Relaxed structures from a DFT study of Si2 adsorbed on Al/Ir-terminated IrAl(110)

They can include metastable forms and reference structures, such as a clean host or a free molecule. Learned potentials proposed many of the starting structures, and made any amorphous part.

A slab (Al32Ir32Si2), relaxed in rev-vdW-DF2 with the first 32 atoms held:
66
Lattice="10.4141 0 0 -3.4714 9.8185 0 0 0 22.5" pbc="T T F"
Ir 0.868 1.227 6
Al 3.471 1.227 6
Ir 6.075 1.227 6
Al 8.678 1.227 6
Al 0 3.682 6
Ir 2.603 3.682 6
Al 5.207 3.682 6
Ir 7.81 3.682 6
Ir -0.868 6.136 6
Al 1.736 6.136 6
Ir 4.339 6.136 6
Al 6.943 6.136 6
Al -1.736 8.591 6
Ir 0.868 8.591 6
Al 3.471 8.591 6
Ir 6.075 8.591 6
Al 0 0 8.126
Ir 2.603 0 8.126
Al 5.207 0 8.126
Ir 7.81 0 8.126
Ir -0.868 2.455 8.126
Al 1.736 2.455 8.126
Ir 4.339 2.455 8.126
Al 6.943 2.455 8.126
Al -1.736 4.909 8.126
Ir 0.868 4.909 8.126
Al 3.471 4.909 8.126
Ir 6.075 4.909 8.126
Ir -2.603 7.364 8.126
Al 0 7.364 8.126
Ir 2.603 7.364 8.126
Al 5.207 7.364 8.126
Ir 0.876 1.235 10.196
Ir 6.113 1.206 10.226
Ir 2.607 3.679 10.202
Ir 7.789 3.686 10.222
Ir 4.347 6.097 10.192
Ir -0.904 6.167 10.228
Ir 0.872 8.595 10.199
Ir 6.095 8.583 10.23
Al 3.491 1.237 10.265
Al 8.687 1.222 10.293
Al 0.001 3.696 10.26
Al 5.204 3.652 10.267
Al 1.718 6.129 10.252
Al 6.944 6.127 10.301
Al -1.714 8.617 10.264
Al 3.464 8.59 10.293
Ir 2.662 0.02 12.274
Ir 4.373 2.443 12.286
Ir -0.841 2.488 12.268
Ir 0.87 4.92 12.275
Ir 2.516 7.32 12.27
Al 5.03 7.268 12.287
Ir 6.097 4.893 12.39
Ir 7.768 7.401 12.394
Ir 4.404 9.762 12.387
Al 0.135 0.126 12.463
Al 6.968 2.416 12.519
Al 1.776 2.492 12.54
Al -1.684 4.903 12.485
Al -0.039 7.36 12.547
Al 1.779 9.809 12.526
Al 3.448 4.866 12.551
Si 6.561 6.369 14.219
Si 5.731 8.72 14.236

A slab (Al32Ir32Si2), relaxed in rev-vdW-DF2 with the first 32 atoms held:
66
Lattice="10.4141 0 0 -3.4714 9.8185 0 0 0 22.5" pbc="T T F"
Ir 0.868 1.227 6
Al 3.471 1.227 6
Ir 6.075 1.227 6
Al 8.678 1.227 6
Al 0 3.682 6
Ir 2.603 3.682 6
Al 5.207 3.682 6
Ir 7.81 3.682 6
Ir -0.868 6.136 6
Al 1.736 6.136 6
Ir 4.339 6.136 6
Al 6.943 6.136 6
Al -1.736 8.591 6
Ir 0.868 8.591 6
Al 3.471 8.591 6
Ir 6.075 8.591 6
Al 0 0 8.126
Ir 2.603 0 8.126
Al 5.207 0 8.126
Ir 7.81 0 8.126
Ir -0.868 2.455 8.126
Al 1.736 2.455 8.126
Ir 4.339 2.455 8.126
Al 6.943 2.455 8.126
Al -1.736 4.909 8.126
Ir 0.868 4.909 8.126
Al 3.471 4.909 8.126
Ir 6.075 4.909 8.126
Ir -2.603 7.364 8.126
Al 0 7.364 8.126
Ir 2.603 7.364 8.126
Al 5.207 7.364 8.126
Ir 0.872 1.231 10.199
Ir 6.095 1.219 10.23
Ir 2.643 3.66 10.227
Ir 7.819 3.689 10.196
Ir -0.864 6.133 10.202
Ir 4.318 6.14 10.222
Ir 0.876 8.552 10.191
Ir 6.04 8.621 10.228
Al 3.465 1.226 10.294
Al 8.701 1.252 10.265
Al 0.02 3.691 10.265
Al 5.216 3.676 10.294
Al 1.733 6.107 10.267
Al 6.944 6.151 10.26
Al -1.753 8.583 10.251
Al 3.474 8.581 10.301
Ir -0.808 2.474 12.274
Ir 0.902 4.897 12.286
Ir 6.103 4.943 12.268
Ir -2.6 7.374 12.275
Al 1.559 9.72 12.287
Ir -0.954 9.773 12.27
Ir 7.769 0.036 12.395
Ir 4.407 2.397 12.391
Ir 2.627 7.347 12.389
Al 1.78 2.444 12.526
Al 7.079 2.579 12.463
Al -1.694 4.947 12.538
Al 3.497 4.87 12.518
Al 5.259 7.358 12.486
Al 6.904 9.814 12.548
Al -0.022 7.319 12.552
Si 5.727 1.356 14.236
Si 3.092 8.823 14.22
